Relaxed structures from a DFT study of an O vacancy holding one H in amorphous In-Ga-Zn oxide (In:Ga:Zn = 4:1:1)

They can include metastable forms and reference structures, such as a clean host or a free molecule. Learned potentials proposed many of the starting structures, and made any amorphous part.

A periodic cell (Ga12HIn48O101Zn12, charge +1), relaxed in r2SCAN:
174
Lattice="13.2307 0 0 0 13.2307 0 0 0 13.2307" pbc="T T T"
O 6.099 7.089 0.005
Ga 2.697 9.973 0.125
In 8.042 0.305 0.312
O 0.883 9.809 0.268
O 6.362 12.346 0.334
O 11.038 4.754 0.366
In 7.284 8.78 0.425
Ga 10.982 2.946 0.478
O 3.442 2.116 0.562
In 9.355 5.97 0.636
Ga 13.024 8.436 0.851
In 12.86 11.363 0.945
In 4.591 5.922 0.977
O 11.581 9.572 1.092
O 8.735 10.152 1.1
In 7.135 3.679 1.166
O 1.047 12.954 1.219
In 1.918 3.441 1.423
O 11.368 12.811 1.374
H 11.029 6.89 1.6
O 3.723 12.974 1.59
O 3.428 10.4 1.729
Zn 5.132 11.621 1.653
O 0.391 5.095 1.834
O 8.412 7.463 1.944
Ga 4.506 1.328 1.979
In 12.779 1.084 2.088
O 6.193 9.835 2.074
O 6.232 2.013 2.171
O 11.074 2.429 2.248
O 8.726 4.521 2.201
O 3.247 4.782 2.21
O 3.595 7.35 2.191
In 10.02 8.844 2.281
O 0.437 7.684 2.422
O 8.422 13.099 2.425
O 6.021 5.18 2.532
Zn 1.937 6.345 2.494
Zn 2.241 11.793 2.567
In 7.618 11.094 2.933
O 0.918 2.398 2.964
In 4.52 8.973 2.968
O 0.375 10.822 3.045
In 12.105 6.192 3.158
In 10.335 12.475 3.156
O 5.874 12.587 3.327
O 3.769 2.222 3.385
In 7.5 6.405 3.491
O 9.628 10.492 3.635
In 10.047 3.537 3.687
In 4.776 3.994 3.748
O 11.369 8.196 3.811
In 7.141 1.057 3.923
O 12.112 0.14 3.97
In 0.068 9.034 4.04
O 10.471 5.46 4.241
O 1.938 12.653 4.249
O 5.912 7.851 4.347
O 3.851 10.226 4.455
In 2.389 1.341 4.555
O 8.587 2.436 4.648
Zn 0.125 3.547 4.606
O 0.241 5.526 4.663
O 8.622 7.834 4.888
In 0.144 11.939 4.938
O 5.989 2.719 5.039
O 6.962 10.781 5.03
In 5.08 11.872 5.149
O 9.581 12.948 5.069
O 3.917 5.162 5.188
O 7.557 5.286 5.219
Zn 4.624 6.845 5.223
O 1.513 8.033 5.184
O 11.567 2.917 5.318
In 10.347 9.225 5.414
O 12.264 10.187 5.608
O 1.271 2.503 5.726
In 11.157 0.872 5.782
Ga 7.586 3.542 5.809
O 3.851 0.289 5.946
In 7.129 8.894 5.872
O 6.686 0.134 5.951
In 9.376 6.135 6.055
Ga 0.934 6.491 6.088
In 2.886 9.406 6.111
In 8.283 12.04 6.365
O 1.49 10.9 6.61
O 10.72 7.566 6.678
In 5.329 1.629 6.776
O 3.81 7.671 6.773
O 8.91 10.027 6.751
O 12.554 12.813 6.762
O 9.368 4.219 6.97
Zn 3.648 4.82 7.027
O 4.379 10.878 6.981
O 1.642 5.073 7.157
In 2.76 12.368 7.379
O 3.848 2.956 7.529
In 11.22 3.396 7.457
Zn 12.877 10.799 7.508
O 10.257 1.494 7.571
O 6.926 3.38 7.561
In 1.679 2.822 7.698
O 0.374 7.218 7.744
O 6.388 8.672 7.864
O 8.187 6.275 8.083
O 12.867 2.419 8.292
O 1.962 0.817 8.355
In 11.722 7.742 8.401
O 8.913 12.225 8.4
O 12.074 5.148 8.49
Ga 8.184 4.454 8.561
In 4.709 7.327 8.604
Zn 9.548 10.348 8.611
In 12.992 0.422 8.71
O 11.522 9.862 8.657
O 5.37 1.075 8.814
O 4.302 5.338 8.811
Ga 0.719 5.532 8.756
In 5.091 10.529 8.879
Zn 5.376 3.466 9.002
Ga 7.611 7.734 8.994
Ga 9.746 0.549 9.053
O 0.364 11.763 9.211
O 3.453 11.948 9.366
Zn 6.903 0.153 9.523
O 1.485 3.82 9.596
O 8.879 8.833 9.655
O 9.654 4.046 9.789
O 4.085 8.929 9.774
In 3.486 0.936 9.891
O 8.358 1.269 10.014
O 6.342 11.633 10.045
O 11.29 0.319 10.054
O 6.968 4.121 10.121
Ga 11.143 5.075 10.117
O 1.614 6.332 10.172
O 10.998 6.946 10.246
O 6.328 7.163 10.219
Zn 2.045 11.074 10.32
O 0.86 9.586 10.451
O 4.141 2.983 10.559
In 12.32 10.691 10.553
In 3.048 4.815 10.65
Ga 9.882 8.195 11.1
O 1.708 1.051 11.236
In 0.541 2.76 11.287
In 8.471 2.954 11.296
O 12.323 4.295 11.254
In 1.405 7.922 11.382
O 10.748 9.734 11.517
In 4.861 8.119 11.634
O 4.446 0.418 11.737
In 6.45 5.533 11.654
O 4.249 6.033 11.785
In 5.343 11.71 11.891
In 11.167 0.33 12.217
O 3.052 11.375 12.174
O 12.479 11.955 12.181
In 5.02 2.362 12.339
O 5.896 9.743 12.334
O 9.388 12.468 12.425
O 8.923 7.606 12.517
O 1.566 4.098 12.619
O 8.167 4.696 12.64
O 3.021 8.358 12.587
O 7.085 2.032 12.738
O 9.772 1.979 12.724
O 13.135 7.262 12.686
Zn 9.914 10.714 12.913
In 2.552 0.169 12.991
In 13.004 5.246 13.043
O 12.509 1.968 13.068
O 5.487 4.221 13.193

A periodic cell (Ga12HIn48O101Zn12, charge +1), relaxed in HSE06:
174
Lattice="13.2307 0 0 0 13.2307 0 0 0 13.2307" pbc="T T T"
O 6.091 7.089 0
Ga 2.709 9.984 0.123
In 8.021 0.306 0.32
O 11.025 4.746 0.33
O 0.902 9.826 0.305
O 6.35 12.348 0.334
In 7.286 8.767 0.42
Ga 10.968 2.938 0.471
O 3.448 2.132 0.566
In 9.341 5.942 0.635
Ga 13.052 8.44 0.867
In 12.85 11.363 0.938
In 4.624 5.92 1.004
O 11.602 9.558 1.099
O 8.742 10.118 1.082
In 7.128 3.664 1.154
O 1.036 12.951 1.198
O 11.372 12.794 1.404
In 1.916 3.456 1.459
H 11.053 6.877 1.602
O 3.714 13.004 1.61
O 3.443 10.418 1.726
Zn 5.128 11.651 1.672
O 0.377 5.116 1.87
Ga 4.496 1.36 1.98
O 8.427 7.433 1.953
In 12.766 1.072 2.088
O 8.749 4.448 2.145
O 6.211 9.83 2.076
O 6.23 2.006 2.177
O 11.093 2.436 2.24
O 3.253 4.8 2.208
O 3.628 7.363 2.189
In 10.029 8.833 2.259
O 0.453 7.701 2.445
O 8.415 13.08 2.425
O 6.039 5.173 2.546
Zn 1.95 6.368 2.476
Zn 2.219 11.805 2.562
O 0.914 2.379 2.95
In 7.622 11.08 2.938
In 4.533 8.994 2.959
O 0.373 10.821 3.061
In 12.111 6.196 3.175
In 10.326 12.461 3.161
O 5.889 12.567 3.346
O 3.765 2.249 3.391
In 7.476 6.442 3.512
O 9.621 10.479 3.615
In 10.037 3.523 3.666
In 4.789 4.001 3.76
O 11.366 8.2 3.805
In 7.137 1.049 3.92
O 12.098 0.13 3.976
In 0.057 9.041 4.046
O 10.481 5.431 4.228
O 1.908 12.674 4.247
O 5.92 7.86 4.347
In 2.382 1.348 4.536
O 3.875 10.215 4.469
O 8.579 2.429 4.629
Zn 0.119 3.552 4.634
O 0.204 5.538 4.709
O 8.621 7.823 4.901
In 0.131 11.941 4.935
O 5.989 2.711 5.042
O 6.971 10.775 5.041
O 9.583 12.938 5.07
O 3.97 5.18 5.188
O 7.595 5.266 5.19
Zn 4.608 6.889 5.242
O 1.476 8.059 5.228
In 5.096 11.862 5.161
O 11.568 2.891 5.316
In 10.348 9.212 5.405
O 12.254 10.192 5.602
O 1.342 2.557 5.714
In 11.152 0.859 5.781
Ga 7.591 3.532 5.801
O 6.686 0.128 5.949
O 3.85 0.278 5.931
In 7.147 8.896 5.87
In 9.394 6.112 6.036
Ga 0.905 6.505 6.118
In 2.873 9.43 6.108
In 8.288 12.04 6.36
O 1.495 10.921 6.62
O 10.71 7.557 6.67
O 8.928 10.034 6.732
In 5.312 1.617 6.758
O 3.804 7.717 6.779
O 12.554 12.812 6.76
O 9.393 4.215 6.971
Zn 3.633 4.808 7.007
O 4.376 10.896 6.991
O 1.641 5.091 7.175
In 11.232 3.381 7.439
In 2.761 12.386 7.373
O 3.853 2.954 7.527
Zn 12.868 10.807 7.51
O 10.27 1.486 7.567
O 6.951 3.375 7.553
In 1.684 2.815 7.703
O 0.326 7.2 7.773
O 6.413 8.631 7.835
O 8.207 6.256 8.078
O 12.883 2.398 8.24
O 1.964 0.817 8.365
In 11.682 7.738 8.401
O 8.911 12.226 8.387
O 12.072 5.103 8.5
Ga 8.204 4.445 8.558
In 4.738 7.347 8.58
Zn 9.544 10.338 8.603
In 12.975 0.421 8.705
O 11.524 9.85 8.661
O 5.351 1.077 8.795
O 4.333 5.362 8.765
Ga 0.701 5.52 8.768
In 5.046 10.559 8.894
Ga 9.733 0.554 9.045
Zn 5.403 3.439 8.982
Ga 7.622 7.709 8.98
O 0.325 11.77 9.238
O 3.422 11.958 9.361
Zn 6.883 0.165 9.523
O 1.498 3.814 9.605
O 8.886 8.808 9.642
O 9.647 4.045 9.813
O 4.12 8.925 9.762
In 3.483 0.941 9.901
O 11.277 0.354 10.046
O 8.348 1.27 10.009
O 6.302 11.648 10.048
O 6.969 4.116 10.118
Ga 11.148 5.054 10.126
O 1.627 6.33 10.161
O 10.991 6.931 10.236
O 6.341 7.159 10.212
Zn 2.014 11.108 10.34
O 4.15 2.992 10.55
In 3.106 4.846 10.542
O 0.862 9.594 10.502
In 12.31 10.659 10.565
Ga 9.872 8.173 11.1
O 1.725 1.071 11.261
In 0.569 2.781 11.329
In 8.455 2.952 11.298
O 12.36 4.318 11.254
In 1.421 7.908 11.375
O 10.724 9.719 11.504
In 6.441 5.529 11.642
In 4.877 8.116 11.625
O 4.451 0.431 11.735
O 4.266 6.032 11.738
In 5.341 11.709 11.904
In 11.145 0.342 12.194
O 3.063 11.396 12.187
O 12.4 11.926 12.187
In 5.003 2.381 12.336
O 5.903 9.738 12.33
O 9.375 12.491 12.445
O 8.927 7.584 12.524
O 8.139 4.695 12.629
O 3.033 8.386 12.554
O 7.063 2.029 12.743
O 9.747 1.987 12.722
O 1.513 4.077 12.702
O 13.195 7.255 12.715
Zn 9.901 10.728 12.891
In 2.565 0.185 13.005
O 12.47 1.942 13.041
In 12.991 5.251 13.076
O 5.481 4.229 13.201

A periodic cell (Ga12In48O102Zn12), relaxed in r2SCAN:
174
Lattice="13.2307 0 0 0 13.2307 0 0 0 13.2307" pbc="T T T"
O 6.074 7.094 0.007
Ga 2.59 9.931 0.157
In 8.079 0.271 0.281
O 11.003 4.654 0.321
O 0.779 9.676 0.262
O 6.364 12.357 0.324
In 7.278 8.77 0.425
Ga 10.966 2.871 0.491
O 3.449 2.109 0.571
In 9.42 6.005 0.637
Ga 12.714 8.317 0.846
In 12.92 11.342 0.943
In 4.592 5.91 0.978
O 11.499 9.757 1.11
O 8.702 10.128 1.14
In 7.159 3.687 1.166
O 1.072 12.953 1.235
In 1.914 3.45 1.423
O 11.148 7.107 1.41
O 11.409 12.813 1.371
Zn 5.137 11.613 1.647
O 3.74 12.965 1.595
O 3.379 10.386 1.729
O 0.402 5.088 1.839
O 8.352 7.454 1.936
Ga 4.522 1.321 1.987
In 12.795 1.069 2.105
O 6.155 9.859 2.071
O 6.236 2.033 2.184
O 8.738 4.533 2.212
O 3.25 4.781 2.207
O 3.603 7.341 2.198
O 11.069 2.393 2.27
In 10.019 8.789 2.307
Zn 1.913 6.387 2.432
O 0.43 7.717 2.402
O 8.438 13.087 2.411
O 6.021 5.171 2.532
Zn 2.26 11.797 2.596
In 7.633 11.078 2.919
O 0.923 2.399 2.972
In 4.499 8.981 2.967
O 0.402 10.844 3.068
In 10.354 12.451 3.14
In 12.103 6.238 3.158
O 5.882 12.605 3.326
O 3.777 2.213 3.391
In 7.498 6.396 3.486
In 10.056 3.552 3.683
In 4.779 3.988 3.743
O 9.635 10.488 3.653
In 7.164 1.057 3.915
O 11.394 8.223 3.882
O 12.118 0.129 3.98
In 0.096 9.042 4.023
O 10.474 5.474 4.245
O 5.904 7.861 4.348
O 1.947 12.669 4.271
O 3.848 10.244 4.458
In 2.395 1.356 4.571
O 8.595 2.447 4.649
Zn 0.127 3.564 4.606
O 0.222 5.533 4.682
O 8.624 7.84 4.885
O 5.996 2.721 5.044
O 6.966 10.785 5.021
In 0.156 11.942 4.959
In 5.092 11.883 5.146
O 9.581 12.959 5.053
O 3.936 5.154 5.196
O 7.553 5.294 5.227
Zn 4.622 6.844 5.219
O 1.527 8.04 5.194
O 11.573 2.92 5.321
In 10.364 9.246 5.433
O 12.29 10.198 5.637
O 1.284 2.533 5.732
In 11.156 0.876 5.778
Ga 7.589 3.548 5.81
In 7.132 8.898 5.865
O 6.696 0.14 5.955
O 3.864 0.297 5.957
In 9.378 6.145 6.05
Ga 0.93 6.499 6.09
In 2.898 9.412 6.119
In 8.291 12.047 6.356
O 1.51 10.908 6.628
O 10.683 7.587 6.715
In 5.343 1.636 6.785
O 3.824 7.676 6.777
O 8.91 10.041 6.754
O 12.557 12.829 6.772
O 9.374 4.23 6.973
Zn 3.651 4.819 7.031
O 4.399 10.886 6.984
O 1.65 5.087 7.165
In 2.78 12.372 7.392
O 3.853 2.955 7.54
In 11.226 3.4 7.457
Zn 12.891 10.797 7.525
O 10.252 1.501 7.569
O 6.933 3.378 7.566
In 1.68 2.829 7.71
O 0.363 7.226 7.743
O 6.394 8.679 7.863
O 8.178 6.276 8.092
O 12.87 2.415 8.295
O 1.968 0.82 8.36
In 11.717 7.745 8.417
O 8.913 12.237 8.398
O 12.082 5.15 8.491
Ga 8.189 4.456 8.568
In 4.709 7.326 8.613
Zn 9.551 10.361 8.614
In 12.998 0.417 8.723
O 11.519 9.867 8.671
O 5.374 1.067 8.821
O 4.312 5.334 8.812
Ga 0.729 5.548 8.764
In 5.108 10.527 8.882
Zn 5.379 3.482 9.016
Ga 7.612 7.741 8.999
Ga 9.751 0.558 9.056
O 0.366 11.757 9.219
O 3.46 11.944 9.38
Zn 6.908 0.149 9.532
O 1.49 3.825 9.603
O 8.873 8.853 9.654
O 9.659 4.03 9.789
O 4.094 8.937 9.773
In 3.489 0.938 9.899
O 8.363 1.263 10.029
O 11.291 0.329 10.059
O 6.976 4.128 10.129
Ga 11.143 5.07 10.117
O 6.343 11.635 10.06
O 1.653 6.36 10.151
O 10.959 6.935 10.235
O 6.324 7.168 10.22
Zn 2.052 11.057 10.334
O 0.879 9.553 10.409
O 4.147 2.979 10.57
In 12.343 10.654 10.572
In 3.045 4.817 10.661
Ga 9.859 8.197 11.104
O 1.713 1.058 11.24
O 12.339 4.3 11.235
In 0.537 2.761 11.297
In 8.477 2.953 11.312
In 1.371 7.913 11.424
In 4.842 8.118 11.642
O 10.791 9.682 11.554
O 4.435 0.403 11.746
In 6.479 5.551 11.67
O 4.258 6.022 11.787
In 5.323 11.694 11.902
In 11.192 0.279 12.226
O 2.998 11.346 12.204
O 12.558 11.953 12.165
O 5.893 9.738 12.328
In 5.028 2.354 12.351
O 8.842 7.587 12.467
O 9.441 12.381 12.457
O 1.55 4.1 12.625
O 13.092 7.222 12.63
O 3.011 8.346 12.595
O 9.753 1.905 12.734
O 7.089 2.015 12.739
O 8.188 4.694 12.65
In 2.553 0.158 12.994
Zn 10.03 10.656 13.038
O 12.507 1.936 13.062
In 12.947 5.234 13.071
O 5.506 4.217 13.192

A periodic cell (Ga12HIn48O101Zn12, charge +1), relaxed in r2SCAN:
174
Lattice="13.2307 0 0 0 13.2307 0 0 0 13.2307" pbc="T T T"
O 6.121 7.085 -0.001
Ga 2.707 9.971 0.09
In 9.428 5.991 0.239
O 0.899 9.867 0.287
O 6.311 12.268 0.337
In 7.267 8.799 0.366
In 7.846 0.363 0.489
O 3.501 2.065 0.592
Ga 11.119 3.175 0.608
Ga 13.104 8.452 0.81
O 11.274 5.074 0.943
In 12.81 11.372 0.936
O 11.598 9.495 0.989
In 7.152 3.64 1.121
In 4.705 5.916 1.057
O 8.693 10.199 1.052
O 1.039 12.921 1.228
O 11.36 12.835 1.429
In 2.05 3.411 1.462
Zn 5.088 11.552 1.645
O 3.692 12.928 1.6
O 3.431 10.352 1.706
O 8.731 7.301 1.799
O 0.599 5.047 1.874
Ga 4.566 1.232 2.007
In 12.836 1.083 2.118
O 6.347 1.841 2.058
O 8.821 4.317 2.121
O 6.21 9.768 2.08
O 3.61 7.354 2.16
In 10.017 8.935 2.184
O 11.186 2.473 2.309
O 3.386 4.748 2.267
O 0.379 7.588 2.365
O 6.177 5.14 2.54
Zn 2.009 6.342 2.479
O 8.401 13.065 2.519
Zn 2.228 11.728 2.589
In 7.583 11.077 2.943
O 1.011 2.374 2.993
In 4.503 8.973 3.011
O 0.33 10.776 3.028
In 12.108 6.033 3.113
In 10.343 12.495 3.21
In 8.047 6.03 3.327
O 5.809 12.587 3.309
O 3.891 2.179 3.408
O 11.32 8.071 3.638
O 9.625 10.484 3.605
In 10.095 3.444 3.767
In 4.854 4.012 3.775
O 12.119 0.172 4.009
In 7.126 1.033 3.961
In 0 8.965 3.981
O 10.296 5.486 4.102
O 1.89 12.653 4.233
O 3.708 10.298 4.401
In 2.408 1.336 4.51
O 5.718 8.012 4.487
O 8.607 2.372 4.697
Zn 0.118 3.493 4.71
O 0.131 5.466 4.717
O 8.592 7.796 4.831
In 0.112 11.906 4.923
O 6.024 2.699 5.036
O 6.936 10.795 5.011
O 1.465 7.983 5.118
In 5.026 11.857 5.134
O 9.633 12.919 5.136
O 3.919 5.127 5.212
O 7.563 5.245 5.182
Zn 4.596 6.814 5.266
In 10.301 9.165 5.328
O 11.542 2.951 5.398
O 12.211 10.127 5.533
In 11.175 0.907 5.845
O 1.275 2.419 5.755
Ga 7.621 3.516 5.833
In 7.092 8.875 5.824
O 6.662 0.118 5.95
O 3.826 0.274 5.946
In 9.307 6.158 6.115
Ga 0.904 6.468 6.085
In 2.836 9.38 6.067
In 8.261 12.021 6.353
O 10.756 7.533 6.599
O 1.436 10.877 6.602
O 8.886 9.994 6.693
In 5.305 1.615 6.77
O 3.649 7.616 6.802
O 12.543 12.789 6.781
O 9.346 4.217 6.953
Zn 3.606 4.814 7.049
O 4.323 10.847 6.953
O 1.585 5.035 7.165
In 2.71 12.356 7.367
O 3.838 2.944 7.532
Zn 12.842 10.825 7.492
O 10.261 1.49 7.637
O 6.916 3.371 7.563
In 1.666 2.811 7.718
In 11.127 3.431 7.714
O 0.359 7.201 7.726
O 6.313 8.656 7.828
O 8.162 6.281 8.075
O 12.852 2.427 8.306
In 11.728 7.806 8.341
O 1.948 0.811 8.373
O 8.871 12.221 8.39
Zn 9.531 10.36 8.549
Ga 8.17 4.452 8.561
In 4.626 7.325 8.597
O 11.5 9.928 8.617
In 12.965 0.444 8.729
O 12.037 5.173 8.707
O 5.361 1.062 8.807
O 4.288 5.323 8.818
Ga 0.671 5.519 8.78
In 5.054 10.511 8.849
Zn 5.367 3.46 8.99
Ga 7.541 7.747 8.962
Ga 9.73 0.51 9.086
O 0.358 11.803 9.223
O 3.429 11.939 9.349
Zn 6.892 0.141 9.518
O 1.466 3.811 9.627
O 8.804 8.874 9.561
O 9.717 4.02 9.695
O 4.028 8.933 9.773
In 3.481 0.927 9.889
O 8.347 1.258 10.022
O 6.316 11.613 10.018
O 11.264 0.272 10.106
O 6.984 4.121 10.104
O 1.63 6.337 10.143
O 6.283 7.165 10.195
O 11.066 7.18 10.197
Zn 2.002 11.104 10.318
Ga 11.069 5.224 10.376
O 0.755 9.669 10.511
In 12.235 10.84 10.546
O 4.148 2.978 10.552
In 3.036 4.802 10.672
Ga 9.854 8.35 11.003
O 1.715 1.056 11.269
In 8.521 2.965 11.259
In 1.377 7.961 11.28
In 0.572 2.78 11.357
O 12.321 4.286 11.448
O 10.539 9.995 11.398
In 6.382 5.514 11.611
In 4.824 8.104 11.623
O 4.455 0.415 11.729
H 10.286 5.607 11.805
O 4.259 6.032 11.763
In 5.306 11.699 11.853
O 3.047 11.383 12.155
O 12.392 12.055 12.221
In 11.145 0.494 12.316
In 5.022 2.355 12.33
O 5.839 9.737 12.322
O 8.851 7.775 12.401
O 2.967 8.355 12.538
O 1.707 4.111 12.623
O 8.073 4.683 12.615
O 9.306 12.744 12.558
O 7.117 2.046 12.686
O 9.972 2.322 12.687
O 13.173 7.27 12.656
Zn 9.712 10.925 12.812
In 2.547 0.158 13.016
In 13.183 5.279 13.101
O 12.61 2.075 13.222
O 5.463 4.204 13.203

A periodic cell (Ga12HIn48O101Zn12, charge +1), relaxed in HSE06:
174
Lattice="13.2307 0 0 0 13.2307 0 0 0 13.2307" pbc="T T T"
Ga 2.718 9.983 0.09
In 9.425 5.983 0.212
In 7.254 8.816 0.336
O 0.914 9.876 0.31
O 6.299 12.277 0.327
In 7.845 0.347 0.471
O 3.5 2.092 0.593
Ga 11.082 3.138 0.586
Ga 13.13 8.459 0.842
O 11.234 5.016 0.891
In 12.807 11.368 0.925
O 11.616 9.481 1.012
O 8.704 10.162 1.033
In 7.141 3.63 1.118
In 4.742 5.924 1.104
O 1.029 12.917 1.203
In 2.036 3.432 1.498
O 11.365 12.797 1.456
O 3.685 12.967 1.62
O 3.444 10.376 1.703
Zn 5.085 11.594 1.664
O 8.787 7.256 1.804
O 0.546 5.085 1.933
Ga 4.547 1.28 2.003
In 12.813 1.067 2.104
O 6.328 1.854 2.081
O 8.799 4.269 2.136
O 6.223 9.78 2.067
O 3.639 7.37 2.166
In 10.021 8.921 2.178
O 11.161 2.438 2.287
O 3.376 4.771 2.27
O 0.408 7.621 2.404
Zn 2.019 6.365 2.473
O 8.392 13.05 2.505
O 6.183 5.128 2.556
Zn 2.208 11.742 2.584
In 7.586 11.068 2.948
O 1 2.345 2.959
In 4.523 8.998 3.002
O 0.333 10.779 3.042
In 12.14 6.055 3.175
In 10.331 12.483 3.21
In 8.093 5.988 3.314
O 5.832 12.567 3.327
O 3.874 2.21 3.414
O 11.333 8.078 3.643
O 9.617 10.47 3.588
In 10.098 3.418 3.747
In 4.86 4.016 3.789
O 12.103 0.162 4.013
In 7.123 1.028 3.956
In 0 8.985 4.001
O 10.325 5.454 4.082
O 1.866 12.669 4.235
O 3.731 10.298 4.412
In 2.391 1.34 4.483
O 5.724 8.04 4.476
O 8.603 2.363 4.684
Zn 0.105 3.51 4.768
O 0.114 5.484 4.787
O 8.607 7.781 4.839
In 0.099 11.914 4.919
O 6.024 2.693 5.044
O 6.949 10.79 5.018
In 5.045 11.851 5.144
O 9.628 12.913 5.127
O 3.971 5.153 5.212
O 7.605 5.225 5.166
O 1.434 8.017 5.174
Zn 4.596 6.86 5.278
In 10.304 9.154 5.323
O 11.538 2.922 5.381
O 12.202 10.141 5.53
O 1.37 2.501 5.735
In 11.164 0.891 5.842
Ga 7.632 3.503 5.83
In 7.111 8.869 5.804
O 6.663 0.112 5.947
O 3.825 0.265 5.932
In 9.316 6.146 6.115
Ga 0.897 6.493 6.133
In 2.835 9.409 6.067
In 8.267 12.018 6.345
O 10.75 7.528 6.599
O 1.447 10.9 6.613
O 8.903 10.001 6.673
In 5.287 1.604 6.752
O 3.652 7.66 6.802
O 12.543 12.794 6.78
O 9.373 4.217 6.951
Zn 3.598 4.804 7.025
O 4.328 10.867 6.963
O 1.593 5.055 7.199
In 2.718 12.375 7.361
O 3.846 2.946 7.533
Zn 12.841 10.838 7.494
O 10.261 1.487 7.624
O 6.944 3.369 7.561
In 1.677 2.807 7.722
In 11.134 3.414 7.7
O 0.323 7.188 7.769
O 6.342 8.614 7.79
O 8.187 6.264 8.074
O 12.867 2.404 8.218
In 11.698 7.807 8.344
O 1.95 0.813 8.381
O 8.883 12.224 8.372
Zn 9.535 10.354 8.535
Ga 8.188 4.444 8.561
In 4.665 7.342 8.567
O 11.51 9.917 8.619
In 12.954 0.445 8.725
O 12.035 5.123 8.712
O 5.34 1.069 8.789
O 4.311 5.348 8.774
Ga 0.651 5.505 8.8
Ga 7.555 7.73 8.945
In 5.019 10.539 8.861
Zn 5.391 3.438 8.973
Ga 9.715 0.523 9.076
O 0.32 11.811 9.256
O 3.405 11.949 9.344
Zn 6.867 0.156 9.517
O 8.815 8.858 9.543
O 1.472 3.794 9.641
O 9.707 4.002 9.704
O 4.067 8.927 9.751
In 3.475 0.936 9.9
O 8.332 1.254 10.022
O 6.278 11.63 10.018
O 11.258 0.346 10.091
O 6.985 4.123 10.108
O 1.612 6.322 10.162
O 6.303 7.164 10.186
O 11.053 7.155 10.184
Zn 1.981 11.128 10.331
Ga 11.071 5.193 10.373
O 4.155 2.989 10.547
O 0.772 9.656 10.541
In 3.081 4.829 10.564
In 12.242 10.781 10.559
Ga 9.841 8.322 10.995
O 1.73 1.077 11.294
In 8.498 2.962 11.259
In 1.379 7.94 11.3
In 0.595 2.798 11.405
O 12.339 4.291 11.447
O 10.545 9.951 11.397
In 6.378 5.519 11.608
In 4.831 8.099 11.604
O 4.458 0.435 11.728
O 4.272 6.033 11.697
H 10.271 5.609 11.786
In 5.297 11.707 11.86
O 3.054 11.405 12.167
O 12.313 12.013 12.219
In 11.128 0.494 12.273
In 5.005 2.381 12.333
O 5.835 9.739 12.296
O 8.829 7.759 12.39
O 2.981 8.384 12.51
O 8.055 4.68 12.621
O 9.31 12.734 12.568
O 7.093 2.043 12.705
O 9.933 2.3 12.666
O 1.641 4.095 12.72
O 13.217 7.259 12.706
Zn 9.74 10.916 12.806
In 2.56 0.176 13.029
In 13.141 5.271 13.139
O 12.556 2.025 13.187
O 5.458 4.225 13.212
O 6.104 7.097 13.227
